Relaxed surfaces of Sb2Te (P-3m1)

Miller indices refer to the conventional cell with roughly a = 4.3 Å, c = 18.3 Å. A slab's termination, or an adsorbate's site, needn't be the most stable one. Unless it was free, the lattice is the bulk crystal's, which may come from another functional.

A (0001) slab (6 Sb and 3 Te atoms), relaxed in r2SCAN+rVV10:
9
Lattice="4.31 0 0 -2.155 3.7326 0 0 0 29.7315" pbc="T T F"
Sb 2.155 1.244 7.094
Sb 0 0 8.62
Te 0 2.488 11.213
Sb 2.155 1.244 12.897
Te 0 0 14.866
Sb 0 2.488 16.834
Te 2.155 1.244 18.518
Sb 0 0 21.111
Sb 0 2.488 22.637

A (01-13) slab (24 Sb and 12 Te atoms), relaxed in r2SCAN+rVV10 with the first 18 atoms held:
36
Lattice="4.31 0 0 -2.155 21.0185 0 0 0 24.0795" pbc="T T F"
Sb 0 5.252 10.313
Te 0 14.616 10.299
Sb 0 9.841 10.365
Sb 2.155 16.712 10.45
Sb 0 0.33 10.471
Te 0 19.03 10.46
Te 2.155 2.426 10.622
Sb 2.155 7.201 10.556
Sb 2.155 11.79 10.608
Sb 2.155 7.24 13.472
Sb 2.155 11.829 13.523
Te 2.155 16.604 13.458
Te 0 0 13.619
Sb 2.155 2.318 13.63
Sb 0 18.7 13.608
Sb 0 9.189 13.715
Te 0 4.414 13.781
Sb 0 13.778 13.767
Te 2.154 12.449 7.327
Sb 0 14.419 7.41
Sb -0.001 19.149 7.433
Te 0 0.245 7.532
Sb 0.001 4.899 7.491
Sb 2.154 7.681 7.544
Sb 0 9.569 7.482
Te 2.155 16.926 7.471
Sb 2.155 2.961 7.597
Sb 2.156 11.349 16.535
Sb 2.155 16.069 16.482
Te 0 18.785 16.547
Te 2.155 2.104 16.608
Sb 0 9.461 16.598
Sb -0.001 14.131 16.589
Sb 2.156 20.9 16.646
Sb 0 4.611 16.669
Te 2.156 6.581 16.753
